Relaxed structures from a DFT study of these cases:
- bis(acetylacetonato)dicarbonylruthenium adsorbed on β-Si3N4(0001) with 6.0 OH and 6.0 NH per nm²
- the reaction O-H* + Ru(acac)2(CO)2 → O-Ru(acac)(CO)2* + Hacac (Ru(acac)2(CO)2 = bis(acetylacetonato)dicarbonylruthenium) on β-Si3N4(0001) with 6.0 OH and 6.0 NH per nm²
- the reaction Ru(acac)2(CO)2 → Ru(acac)2(CO)* + CO (Ru(acac)2(CO)2 = bis(acetylacetonato)dicarbonylruthenium) on β-Si3N4(0001) with 6.0 OH and 6.0 NH per nm²

They can include metastable forms and reference structures, such as a clean host or a free molecule. Learned potentials proposed many of the starting structures, and made any amorphous part.

A slab (C12H50N60O15RuSi45), relaxed in r2SCAN+rVV10 with the first 60 atoms held:
183
Lattice="13.1581 0 0 -6.5791 11.3953 0 0 0 30" pbc="T T F"
H 10.907 0.976 6
H 6.859 1.361 6
H 1.971 1.461 6
H 4.328 4.775 6
H 0.28 5.159 6
H 8.55 5.26 6
H -2.251 8.573 6
H 6.859 8.958 6
H 1.971 9.058 6
H 4.546 1.866 6.36
H -0.657 2.727 6.36
H 9.268 3.005 6.359
H -2.033 5.664 6.36
H 5.922 6.525 6.36
H 2.69 6.803 6.359
H 4.546 9.463 6.36
H -0.657 10.323 6.36
H -3.89 10.602 6.359
N 8.772 0 7.197
Si 10.487 0.212 7.197
Si 7.731 1.378 7.197
Si 1.52 2.207 7.197
N -0.203 2.392 7.197
N 4.609 2.426 7.197
N 8.752 2.779 7.197
N 2.193 3.798 7.197
Si 3.908 4.011 7.197
Si 1.152 5.177 7.197
Si 8.099 6.006 7.197
N -1.97 6.225 7.197
N 6.376 6.19 7.197
N 2.173 6.577 7.197
N -4.386 7.597 7.197
Si -2.672 7.809 7.197
Si 7.731 8.975 7.197
Si 1.52 9.804 7.197
N -0.203 9.989 7.197
N 4.609 10.023 7.197
N -4.406 10.375 7.197
N 4.386 0 8.649
N 10.985 1.02 8.649
N 1.97 1.372 8.649
N 6.782 1.406 8.649
Si 5.059 1.591 8.649
Si -1.152 2.42 8.649
Si 9.251 3.586 8.649
N -2.193 3.798 8.649
N 4.406 4.818 8.649
N 0.203 5.205 8.649
N 8.549 5.171 8.649
Si -1.52 5.39 8.649
Si 5.427 6.218 8.649
Si 2.672 7.384 8.649
N 4.386 7.597 8.649
N -2.173 8.617 8.649
N 1.97 8.969 8.649
N 6.782 9.003 8.649
Si 5.059 9.188 8.649
Si -1.152 10.017 8.649
Si -3.908 11.183 8.649
N 8.772 0.004 10.12
Si 10.493 0.199 10.098
Si 7.74 1.393 10.096
Si 1.504 2.209 10.098
N -0.223 2.391 10.1
N 4.613 2.411 10.096
N 8.763 2.794 10.101
N 2.195 3.796 10.118
Si 3.914 4 10.103
Si 1.16 5.185 10.096
Si 8.079 6.008 10.099
N -1.966 6.206 10.1
N 6.354 6.195 10.103
N 2.179 6.591 10.101
N -4.387 7.597 10.123
Si -2.666 7.793 10.097
Si 7.739 8.987 10.1
Si 1.511 9.807 10.104
N -0.216 9.992 10.099
N 4.616 10.008 10.099
N -4.39 10.385 10.096
N 1.939 1.369 11.548
N 6.797 1.436 11.547
N 0.214 5.184 11.537
N -2.157 8.588 11.547
N 4.392 0 11.649
N 10.99 0.993 11.552
Si 5.075 1.59 11.556
Si -1.168 2.403 11.563
Si 9.24 3.611 11.563
N 4.415 4.79 11.559
N 8.518 5.179 11.553
Si -1.498 5.378 11.559
Si 5.405 6.206 11.57
Si 2.657 7.401 11.569
N 1.954 8.988 11.564
N 6.803 9.033 11.556
Si 5.078 9.183 11.562
Si -1.163 10.001 11.556
Si -3.906 11.202 11.553
N 10.96 3.795 11.663
N 4.382 7.602 11.65
N 2.141 6.516 12.923
Si 10.462 0.219 13.016
Si 7.728 1.374 13.01
Si 1.529 2.205 13.017
N -0.176 2.407 12.974
N 4.553 2.435 12.961
N 8.755 2.745 12.974
Si 3.88 4.023 13.03
Si 1.151 5.149 13.005
Si 8.108 6.023 13.02
N -2.009 6.236 12.963
N 6.408 6.226 12.971
Si -2.684 7.811 13.012
Si 7.745 8.968 13.018
Si 1.53 9.814 13.027
N -0.177 10.03 12.977
N 4.563 10.039 12.97
N -4.371 10.329 12.958
N 8.76 0.012 13.147
N 2.182 3.782 13.15
N -4.381 7.601 13.155
H 4.078 1.811 13.613
H 9.531 2.643 13.628
H -0.475 3.131 13.627
H -2.463 5.614 13.63
H 4.114 9.403 13.628
H -3.596 10.233 13.614
H -0.474 10.785 13.597
H 6.073 6.902 13.656
H 2.547 6.837 13.793
H -1.284 9.031 14.121
H 1.87 0.413 14.222
H 11.837 1.395 14.241
H 5.989 1.969 14.189
H 8.444 4.237 14.229
H 6.036 9.587 14.227
O 10.921 1.082 14.326
O 6.732 1.349 14.309
O 2.044 1.365 14.321
O 0.172 5.109 14.316
H 5.25 5.171 14.302
O 8.627 5.186 14.325
H -0.522 5.785 14.267
O -2.182 8.684 14.3
O 2.053 8.937 14.29
O 6.797 8.994 14.339
O 4.358 4.802 14.373
O 4.541 7.561 15.117
H 1.831 9.17 15.22
C 4.062 7.804 16.133
H 0.131 11.001 16.073
H -0.901 9.568 16.245
H 1.21 4.308 16.315
C -0.334 10.326 16.794
O 1.706 9.189 16.945
C 1.372 4.27 17.395
H -1.034 10.887 17.409
O 2.037 6.508 17.545
C 0.712 9.642 17.619
H 1.675 3.267 17.683
C 2.389 5.303 17.765
Ru 3.286 8.128 17.771
H 0.418 4.519 17.862
C 4.326 9.665 17.983
O 4.973 10.602 18.104
C 3.613 4.899 18.316
H 3.758 3.835 18.437
O 4.699 6.997 18.711
H 6.73 5.343 18.849
C 4.64 5.723 18.778
C 0.528 9.529 18.995
C 5.841 5.106 19.436
H -0.372 9.977 19.391
H 5.748 4.027 19.532
O 2.445 8.275 19.651
C 1.352 8.862 19.914
H 5.979 5.552 20.422
C 0.944 8.812 21.358
H -0.013 9.293 21.539
H 0.897 7.769 21.677
H 1.715 9.294 21.962

A slab (C12H50N60O15RuSi45), relaxed in r2SCAN+rVV10 with the first 60 atoms held:
183
Lattice="13.1581 0 0 -6.5791 11.3953 0 0 0 30" pbc="T T F"
H 10.907 0.976 6
H 6.859 1.361 6
H 1.971 1.461 6
H 4.328 4.775 6
H 0.28 5.159 6
H 8.55 5.26 6
H -2.251 8.573 6
H 6.859 8.958 6
H 1.971 9.058 6
H 4.546 1.866 6.36
H -0.657 2.727 6.36
H 9.268 3.005 6.359
H -2.033 5.664 6.36
H 5.922 6.525 6.36
H 2.69 6.803 6.359
H 4.546 9.463 6.36
H -0.657 10.323 6.36
H -3.89 10.602 6.359
N 8.772 0 7.197
Si 10.487 0.212 7.197
Si 7.731 1.378 7.197
Si 1.52 2.207 7.197
N -0.203 2.392 7.197
N 4.609 2.426 7.197
N 8.752 2.779 7.197
N 2.193 3.798 7.197
Si 3.908 4.011 7.197
Si 1.152 5.177 7.197
Si 8.099 6.006 7.197
N -1.97 6.225 7.197
N 6.376 6.19 7.197
N 2.173 6.577 7.197
N -4.386 7.597 7.197
Si -2.672 7.809 7.197
Si 7.731 8.975 7.197
Si 1.52 9.804 7.197
N -0.203 9.989 7.197
N 4.609 10.023 7.197
N -4.406 10.375 7.197
N 4.386 0 8.649
N 10.985 1.02 8.649
N 1.97 1.372 8.649
N 6.782 1.406 8.649
Si 5.059 1.591 8.649
Si -1.152 2.42 8.649
Si 9.251 3.586 8.649
N -2.193 3.798 8.649
N 4.406 4.818 8.649
N 0.203 5.205 8.649
N 8.549 5.171 8.649
Si -1.52 5.39 8.649
Si 5.427 6.218 8.649
Si 2.672 7.384 8.649
N 4.386 7.597 8.649
N -2.173 8.617 8.649
N 1.97 8.969 8.649
N 6.782 9.003 8.649
Si 5.059 9.188 8.649
Si -1.152 10.017 8.649
Si -3.908 11.183 8.649
Si 10.496 0.201 10.102
Si 7.738 1.382 10.101
Si 1.5 2.207 10.103
N -0.224 2.397 10.101
N 4.615 2.412 10.099
N 8.755 2.792 10.1
N 2.189 3.797 10.12
Si 3.909 3.998 10.094
Si 1.159 5.188 10.1
Si 8.09 6.011 10.102
N -1.967 6.209 10.099
N 6.363 6.193 10.1
N 2.186 6.588 10.096
N -4.385 7.602 10.118
Si -2.665 7.796 10.097
Si 7.742 8.993 10.096
Si 1.506 9.806 10.095
N -0.219 9.987 10.098
N 4.614 10.006 10.097
N -4.394 10.393 10.103
N 2.198 11.392 10.12
N 4.389 4.815 11.537
N 1.942 8.966 11.545
N 6.8 9.03 11.548
N 11.001 0.99 11.557
N 1.937 1.38 11.558
N 6.796 1.371 11.551
Si 5.079 1.586 11.561
Si -1.168 2.41 11.569
Si 9.238 3.603 11.564
N 0.219 5.239 11.554
N 8.535 5.188 11.56
Si -1.504 5.384 11.562
Si 5.412 6.2 11.556
Si 2.675 7.4 11.553
N -2.161 8.587 11.551
Si 5.079 9.186 11.556
Si -1.167 10.002 11.557
Si -3.913 11.212 11.567
N 10.961 3.802 11.651
N 4.394 7.599 11.655
N -2.193 11.39 11.653
N 4.572 2.472 12.916
N 8.74 2.711 12.922
Si 10.469 0.222 13.025
Si 7.729 1.359 13.011
Si 1.541 2.222 13.034
N -0.168 2.434 12.969
Si 3.885 4.012 13
Si 1.155 5.172 13.018
Si 8.111 6.012 13.024
N -2.021 6.237 12.971
N 6.402 6.217 12.983
N 2.197 6.54 12.967
Si -2.695 7.815 13.014
Si 7.733 8.968 13.01
Si 1.536 9.807 13.006
N -0.172 10.011 12.972
N 4.562 10.03 12.964
N -4.401 10.341 12.975
N 8.763 7.606 13.136
N 2.188 3.811 13.154
N 2.194 11.381 13.156
H -0.493 3.124 13.645
H -2.455 5.607 13.644
H 2.985 6.417 13.603
H 6.111 6.978 13.597
H 4.083 9.406 13.612
H -3.63 10.255 13.637
H -0.472 10.745 13.614
H 4.707 1.988 13.795
H 9.233 2.979 13.764
H 5.29 5.215 14.108
H 1.834 0.439 14.25
H -0.556 5.785 14.233
H 1.888 7.994 14.165
H -1.311 9.009 14.195
H 5.997 9.55 14.195
O 6.71 1.359 14.293
H 11.853 1.382 14.254
O 4.387 4.883 14.292
O 0.201 5.187 14.337
O 8.666 5.174 14.303
O -2.219 8.679 14.319
O 2.04 8.949 14.308
O 6.739 8.929 14.313
O 10.963 1.01 14.362
O 1.997 1.389 14.357
H 8.148 4.996 15.111
H 7.128 1.517 15.164
O -2.075 3.708 15.283
H 0.839 10.259 15.859
C 10.312 3.46 16.095
H 6.596 6.619 16.182
H 5.146 5.601 16.281
H -0.419 11.34 16.501
O 8.037 1.59 16.726
C 0.505 10.816 16.739
O 7.698 4.438 16.757
C 5.97 6.032 16.857
C 8.159 0.382 17.149
Ru 9.158 3.172 17.519
C 6.763 4.93 17.488
H 0.324 10.086 17.527
H 5.543 6.689 17.612
C 2.63 11.289 17.923
H 2.608 10.23 18.138
C 10.307 0.608 18.412
O 10.489 1.866 18.357
C 9.996 4.588 18.371
H 5.69 11.205 18.38
C 6.416 4.509 18.773
O -2.651 5.454 18.92
C 4.848 11.257 19.076
O 8.001 2.778 19.184
H 5.575 5.016 19.223
H 4.559 10.244 19.348
C 6.972 3.45 19.505
H 11.764 0.408 19.956
H 6.083 1.979 20.749
C 6.335 3.039 20.8
H 5.441 3.614 21.027
H 7.06 3.155 21.607

A slab (C12H50N60O15RuSi45), relaxed in r2SCAN+rVV10 with the first 60 atoms held:
183
Lattice="13.1581 0 0 -6.5791 11.3953 0 0 0 30" pbc="T T F"
H 10.907 0.976 6
H 6.859 1.361 6
H 1.971 1.461 6
H 4.328 4.775 6
H 0.28 5.159 6
H 8.55 5.26 6
H -2.251 8.573 6
H 6.859 8.958 6
H 1.971 9.058 6
H 4.546 1.866 6.36
H -0.657 2.727 6.36
H 9.268 3.005 6.359
H -2.033 5.664 6.36
H 5.922 6.525 6.36
H 2.69 6.803 6.359
H 4.546 9.463 6.36
H -0.657 10.323 6.36
H -3.89 10.602 6.359
N 8.772 0 7.197
Si 10.487 0.212 7.197
Si 7.731 1.378 7.197
Si 1.52 2.207 7.197
N -0.203 2.392 7.197
N 4.609 2.426 7.197
N 8.752 2.779 7.197
N 2.193 3.798 7.197
Si 3.908 4.011 7.197
Si 1.152 5.177 7.197
Si 8.099 6.006 7.197
N -1.97 6.225 7.197
N 6.376 6.19 7.197
N 2.173 6.577 7.197
N -4.386 7.597 7.197
Si -2.672 7.809 7.197
Si 7.731 8.975 7.197
Si 1.52 9.804 7.197
N -0.203 9.989 7.197
N 4.609 10.023 7.197
N -4.406 10.375 7.197
N 4.386 0 8.649
N 10.985 1.02 8.649
N 1.97 1.372 8.649
N 6.782 1.406 8.649
Si 5.059 1.591 8.649
Si -1.152 2.42 8.649
Si 9.251 3.586 8.649
N -2.193 3.798 8.649
N 4.406 4.818 8.649
N 0.203 5.205 8.649
N 8.549 5.171 8.649
Si -1.52 5.39 8.649
Si 5.427 6.218 8.649
Si 2.672 7.384 8.649
N 4.386 7.597 8.649
N -2.173 8.617 8.649
N 1.97 8.969 8.649
N 6.782 9.003 8.649
Si 5.059 9.188 8.649
Si -1.152 10.017 8.649
Si -3.908 11.183 8.649
N 8.768 -0.001 10.122
Si 10.489 0.203 10.104
Si 7.739 1.392 10.097
Si 1.508 2.211 10.097
N -0.22 2.39 10.102
N 4.617 2.41 10.099
N 8.762 2.792 10.099
N 2.193 3.801 10.118
Si 3.914 3.997 10.098
Si 1.158 5.189 10.103
Si 8.085 6.007 10.099
N -1.964 6.203 10.104
N 6.36 6.199 10.096
N 2.187 6.587 10.095
N -4.385 7.597 10.122
Si -2.663 7.791 10.099
Si 7.742 8.989 10.097
Si 1.501 9.806 10.095
N -0.223 9.992 10.101
N 4.614 10.011 10.099
N -4.392 10.389 10.1
N 1.978 1.391 11.539
N 4.426 4.791 11.548
N 1.936 8.966 11.543
N 6.8 9.033 11.549
N 10.974 0.997 11.566
N 6.8 1.427 11.551
Si 5.078 1.585 11.561
Si -1.161 2.399 11.571
Si 9.245 3.606 11.562
N 0.224 5.229 11.56
N 8.515 5.174 11.555
Si -1.499 5.376 11.571
Si 5.414 6.209 11.555
Si 2.67 7.399 11.553
N 4.388 7.603 11.648
N -2.164 8.584 11.554
Si 5.08 9.188 11.558
Si -1.17 9.996 11.562
Si -3.912 11.208 11.559
N 10.963 3.792 11.651
N -2.19 11.392 11.661
N -0.141 2.387 12.93
Si 10.465 0.217 13.026
Si 7.734 1.357 13.014
Si 1.541 2.223 13.008
N 4.577 2.437 12.975
N 8.76 2.731 12.968
Si 3.903 4.019 13.016
Si 1.16 5.154 13.029
Si 8.104 6.02 13.019
N -2.02 6.231 12.972
N 6.403 6.241 12.961
N 2.207 6.523 12.956
Si -2.69 7.806 13.021
Si 7.733 8.963 13.013
Si 1.525 9.801 13.006
N -0.177 10.014 12.972
N 4.557 10.032 12.972
N -4.396 10.335 12.967
N 2.21 3.8 13.144
N 8.768 7.6 13.153
N 2.18 11.379 13.156
H 4.079 1.819 13.617
H 9.537 2.663 13.626
H 2.987 6.417 13.604
H 6.098 6.958 13.618
H 4.079 9.398 13.612
H -3.622 10.241 13.623
H -0.473 10.745 13.619
H -2.438 5.603 13.658
H -0.622 2.577 13.801
H 1.862 0.447 14.226
H 6.006 1.955 14.206
H 8.434 4.238 14.245
H 5.287 5.21 14.22
H 1.894 7.981 14.152
H -1.311 8.998 14.221
H 6.007 9.574 14.2
O 10.943 1.096 14.312
O 6.747 1.333 14.32
O 2.076 1.391 14.31
O 4.376 4.885 14.319
O 8.575 5.193 14.338
H -0.522 5.768 14.298
O -2.224 8.68 14.322
O 2.044 8.936 14.293
O 6.74 8.943 14.312
O 0.254 5.196 14.374
H 10.531 0.907 15.178
O -2.118 3.965 15.182
H -5.576 10.598 16.011
C -1.928 3.357 16.141
H 2.119 10.133 16.246
H 7.64 0.129 16.391
H -4.041 11.28 16.637
O 9.933 1.061 16.948
C -5.092 11.095 16.851
O -0.497 0.938 17.006
C 1.676 10.828 16.965
C 0.76 0.96 17.214
C 9.338 0.183 17.672
Ru 11.352 2.369 17.691
H 1.059 10.258 17.656
H -5.15 10.407 17.7
H 2.55 1.909 17.816
C 1.476 2.018 17.784
C 0.949 3.187 18.334
H 1.78 5.137 18.291
O -0.283 3.504 18.447
C 10.079 3.504 18.44
H 2.922 3.9 18.855
C 1.885 4.225 18.883
O 9.299 4.196 18.914
C 3.054 11.269 19
O 11.501 1.289 19.45
H 2.444 10.501 19.453
C 10.695 0.365 19.777
H 1.599 4.467 19.907
H 5.298 10.554 21.059
C 4.38 11.143 21.12
H 3.569 10.495 21.445
H 11.129 0.534 21.855

A slab (C12H50N60O15RuSi45), relaxed in r2SCAN+rVV10 with the first 60 atoms held:
183
Lattice="13.1581 0 0 -6.5791 11.3953 0 0 0 30" pbc="T T F"
H 10.907 0.976 6
H 6.859 1.361 6
H 1.971 1.461 6
H 4.328 4.775 6
H 0.28 5.159 6
H 8.55 5.26 6
H -2.251 8.573 6
H 6.859 8.958 6
H 1.971 9.058 6
H 4.546 1.866 6.36
H -0.657 2.727 6.36
H 9.268 3.005 6.359
H -2.033 5.664 6.36
H 5.922 6.525 6.36
H 2.69 6.803 6.359
H 4.546 9.463 6.36
H -0.657 10.323 6.36
H -3.89 10.602 6.359
N 8.772 0 7.197
Si 10.487 0.212 7.197
Si 7.731 1.378 7.197
Si 1.52 2.207 7.197
N -0.203 2.392 7.197
N 4.609 2.426 7.197
N 8.752 2.779 7.197
N 2.193 3.798 7.197
Si 3.908 4.011 7.197
Si 1.152 5.177 7.197
Si 8.099 6.006 7.197
N -1.97 6.225 7.197
N 6.376 6.19 7.197
N 2.173 6.577 7.197
N -4.386 7.597 7.197
Si -2.672 7.809 7.197
Si 7.731 8.975 7.197
Si 1.52 9.804 7.197
N -0.203 9.989 7.197
N 4.609 10.023 7.197
N -4.406 10.375 7.197
N 4.386 0 8.649
N 10.985 1.02 8.649
N 1.97 1.372 8.649
N 6.782 1.406 8.649
Si 5.059 1.591 8.649
Si -1.152 2.42 8.649
Si 9.251 3.586 8.649
N -2.193 3.798 8.649
N 4.406 4.818 8.649
N 0.203 5.205 8.649
N 8.549 5.171 8.649
Si -1.52 5.39 8.649
Si 5.427 6.218 8.649
Si 2.672 7.384 8.649
N 4.386 7.597 8.649
N -2.173 8.617 8.649
N 1.97 8.969 8.649
N 6.782 9.003 8.649
Si 5.059 9.188 8.649
Si -1.152 10.017 8.649
Si -3.908 11.183 8.649
Si 10.494 0.197 10.095
Si 7.737 1.385 10.104
Si 1.507 2.207 10.102
N -0.219 2.399 10.095
N 4.619 2.413 10.103
N 8.76 2.789 10.099
N 2.191 3.798 10.117
Si 3.911 3.999 10.097
Si 1.161 5.189 10.098
Si 8.082 6.009 10.097
N -1.969 6.208 10.096
N 6.357 6.196 10.1
N 2.183 6.593 10.1
N -4.386 7.598 10.121
Si -2.666 7.797 10.099
Si 7.743 8.992 10.099
Si 1.504 9.805 10.097
N -0.22 9.99 10.099
N 4.616 10.005 10.1
N -4.391 10.392 10.104
N 2.195 11.393 10.121
N 11.004 0.994 11.542
N 4.383 4.818 11.538
N 0.216 5.234 11.547
N 8.515 5.171 11.548
N 1.94 1.379 11.559
N 6.807 1.407 11.566
Si 5.082 1.594 11.572
Si -1.164 2.412 11.552
Si 9.24 3.603 11.559
N 10.959 3.798 11.649
Si -1.505 5.383 11.555
Si 5.407 6.203 11.56
Si 2.667 7.404 11.562
N -2.16 8.587 11.555
N 1.946 8.975 11.551
N 6.805 9.024 11.552
Si 5.087 9.183 11.561
Si -1.166 10.003 11.563
Si -3.908 11.208 11.572
N 4.392 0.001 11.654
N 4.387 7.602 11.664
N 4.585 2.487 12.93
Si 10.489 0.221 13.005
Si 7.739 1.357 13.026
Si 1.537 2.226 13.028
N -0.173 2.443 12.956
N 8.769 2.73 12.972
Si 3.882 4.023 13.008
Si 1.145 5.168 13.016
Si 8.109 6.014 13.013
N -2.023 6.226 12.962
N 6.406 6.217 12.967
N 2.173 6.546 12.976
Si -2.687 7.808 13.019
Si 7.74 8.958 13.02
Si 1.54 9.817 13.014
N -0.163 10.017 12.969
N 4.585 10.04 12.973
N -4.397 10.332 12.972
N 2.183 3.813 13.143
N 8.772 7.591 13.151
N 2.216 11.393 13.155
H 9.557 2.633 13.613
H -0.472 3.172 13.605
H -2.493 5.604 13.619
H 2.956 6.425 13.619
H 6.101 6.933 13.625
H 4.101 9.418 13.621
H -0.492 10.722 13.628
H -3.646 10.285 13.66
H 4.669 1.979 13.803
H 11.879 1.448 14.156
H 8.442 4.214 14.202
H 5.26 5.189 14.226
H -0.576 5.77 14.223
H 1.883 8.025 14.211
H -1.309 8.984 14.247
H 6.024 9.558 14.226
H 1.84 0.465 14.301
O 10.975 1.103 14.294
O 6.738 1.33 14.312
O 4.334 4.904 14.309
O 0.159 5.142 14.319
O 8.623 5.165 14.312
O -2.208 8.631 14.338
O 6.753 8.921 14.323
O 2.057 8.978 14.321
O 1.953 1.423 14.375
H 7.105 1.072 15.18
O -2.375 11.379 15.174
H 6.763 5.079 16.013
C 4.627 0.457 16.133
H 9.885 0.607 16.259
H 2.648 10.385 16.419
H 5.404 6.07 16.634
C 6.086 5.25 16.85
O 7.258 0.493 16.958
O 6 2.912 17
C 2.933 11.275 16.984
C 5.354 3.991 17.207
C 8.315 0.435 17.685
Ru 5.41 1.065 17.687
H 6.706 5.54 17.703
H 3.738 11.04 17.678
C 4.076 4.083 17.768
H 3.633 5.069 17.799
H 1.214 2.85 18.178
C 3.32 3.042 18.309
O 3.658 1.817 18.425
C -1.52 10.792 18.438
C 1.943 3.333 18.833
H 1.733 4.399 18.868
O -1.73 9.771 18.913
C 8.427 0.858 19.01
O 6.256 1.742 19.45
H 9.399 0.729 19.466
C 7.46 1.52 19.783
H 1.829 2.897 19.825
C 7.845 2.051 21.133
H 7.753 3.139 21.122
H 8.859 1.78 21.415
H 7.141 1.68 21.88

A slab (C12H50N60O15RuSi45), relaxed in r2SCAN+rVV10 with the first 60 atoms held:
183
Lattice="13.1581 0 0 -6.5791 11.3953 0 0 0 30" pbc="T T F"
H 10.907 0.976 6
H 6.859 1.361 6
H 1.971 1.461 6
H 4.328 4.775 6
H 0.28 5.159 6
H 8.55 5.26 6
H -2.251 8.573 6
H 6.859 8.958 6
H 1.971 9.058 6
H 4.546 1.866 6.36
H -0.657 2.727 6.36
H 9.268 3.005 6.359
H -2.033 5.664 6.36
H 5.922 6.525 6.36
H 2.69 6.803 6.359
H 4.546 9.463 6.36
H -0.657 10.323 6.36
H -3.89 10.602 6.359
N 8.772 0 7.197
Si 10.487 0.212 7.197
Si 7.731 1.378 7.197
Si 1.52 2.207 7.197
N -0.203 2.392 7.197
N 4.609 2.426 7.197
N 8.752 2.779 7.197
N 2.193 3.798 7.197
Si 3.908 4.011 7.197
Si 1.152 5.177 7.197
Si 8.099 6.006 7.197
N -1.97 6.225 7.197
N 6.376 6.19 7.197
N 2.173 6.577 7.197
N -4.386 7.597 7.197
Si -2.672 7.809 7.197
Si 7.731 8.975 7.197
Si 1.52 9.804 7.197
N -0.203 9.989 7.197
N 4.609 10.023 7.197
N -4.406 10.375 7.197
N 4.386 0 8.649
N 10.985 1.02 8.649
N 1.97 1.372 8.649
N 6.782 1.406 8.649
Si 5.059 1.591 8.649
Si -1.152 2.42 8.649
Si 9.251 3.586 8.649
N -2.193 3.798 8.649
N 4.406 4.818 8.649
N 0.203 5.205 8.649
N 8.549 5.171 8.649
Si -1.52 5.39 8.649
Si 5.427 6.218 8.649
Si 2.672 7.384 8.649
N 4.386 7.597 8.649
N -2.173 8.617 8.649
N 1.97 8.969 8.649
N 6.782 9.003 8.649
Si 5.059 9.188 8.649
Si -1.152 10.017 8.649
Si -3.908 11.183 8.649
N 8.771 0 10.12
Si 10.492 0.197 10.096
Si 7.739 1.39 10.098
Si 1.506 2.208 10.1
N -0.219 2.397 10.097
N 4.615 2.408 10.102
N 8.764 2.79 10.097
N 2.193 3.799 10.12
Si 3.914 3.996 10.1
Si 1.162 5.19 10.098
Si 8.083 6.009 10.098
N -1.966 6.209 10.098
N 6.357 6.195 10.101
N 2.187 6.591 10.101
N -4.386 7.598 10.119
Si -2.666 7.798 10.101
Si 7.741 8.989 10.099
Si 1.503 9.806 10.098
N -0.223 9.99 10.102
N 4.615 10.005 10.1
N -4.394 10.39 10.102
N 10.997 0.993 11.546
N 0.22 5.231 11.548
N 8.518 5.173 11.548
N 1.946 8.978 11.55
N 1.94 1.377 11.556
N 6.802 1.43 11.551
Si 5.079 1.584 11.567
Si -1.168 2.407 11.554
Si 9.245 3.607 11.555
N -2.195 3.799 11.647
N 4.414 4.791 11.553
Si -1.5 5.383 11.556
Si 5.412 6.201 11.565
Si 2.666 7.408 11.563
N -2.164 8.586 11.56
N 6.803 9.024 11.551
Si 5.083 9.183 11.563
Si -1.164 9.998 11.57
Si -3.913 11.202 11.568
N 4.387 7.597 11.663
N -2.192 11.393 11.655
Si 10.477 0.22 13.012
Si 7.739 1.364 13.013
Si 1.523 2.224 13.018
N -0.179 2.436 12.96
N 4.563 2.441 12.97
N 8.772 2.735 12.963
Si 3.887 4.014 13.019
Si 1.151 5.164 13.015
Si 8.111 6.012 13.017
N -2.016 6.225 12.966
N 6.408 6.215 12.972
N 2.18 6.537 12.971
Si -2.685 7.804 13.025
Si 7.738 8.956 13.018
Si 1.537 9.82 13.018
N -0.162 10.01 12.967
N 4.572 10.039 12.969
N -4.397 10.33 12.971
N 8.78 0.004 13.149
N 2.187 3.804 13.145
N 8.772 7.59 13.144
H 9.547 2.638 13.618
H -0.485 3.15 13.62
H -2.488 5.602 13.621
H 2.953 6.439 13.628
H 6.105 6.933 13.631
H 4.102 9.42 13.629
H 4.143 1.813 13.654
H -3.642 10.281 13.655
H -0.51 10.664 13.667
H 11.864 1.408 14.217
H 8.451 4.213 14.199
H -0.578 5.759 14.21
H 1.872 8.036 14.226
H 6.03 9.556 14.248
H 1.859 0.464 14.293
O 10.95 1.089 14.312
O 1.995 1.421 14.349
O 6.786 1.356 14.331
H 6.053 1.989 14.277
O 4.343 4.882 14.327
O 0.165 5.14 14.319
H 5.262 5.188 14.251
O 8.625 5.164 14.315
O 6.754 8.914 14.321
O 2.077 8.982 14.312
O -2.244 8.608 14.368
H -1.315 8.87 14.411
O 4.315 0.003 15.024
H 9.19 1.471 16.053
C -1.823 11.231 16.079
H 8.851 3.176 16.496
H 0.649 6.961 16.607
H 2.149 7.887 16.669
C 8.813 2.138 16.826
C 7.428 1.726 17.227
O -0.175 9.261 17.194
O 7.248 0.472 17.316
C 1.335 7.482 17.276
H 6.782 3.741 17.361
C 6.475 2.715 17.51
H 9.474 2.033 17.691
H 3.513 3.74 17.77
Ru -1.137 10.99 17.759
C 0.639 8.633 17.945
H 1.753 6.781 17.996
C 5.216 2.515 18.085
C -2.693 10.083 18.25
O 4.664 1.397 18.36
C 4.376 3.707 18.44
H 4.927 4.64 18.354
O -3.649 9.526 18.546
C 0.952 8.922 19.279
H 3.994 3.592 19.455
O -0.349 10.881 19.662
H 1.656 8.258 19.76
C 0.47 9.986 20.047
C 0.931 10.138 21.468
H 1.378 11.125 21.594
H 1.648 9.373 21.757
H 0.065 10.094 22.131
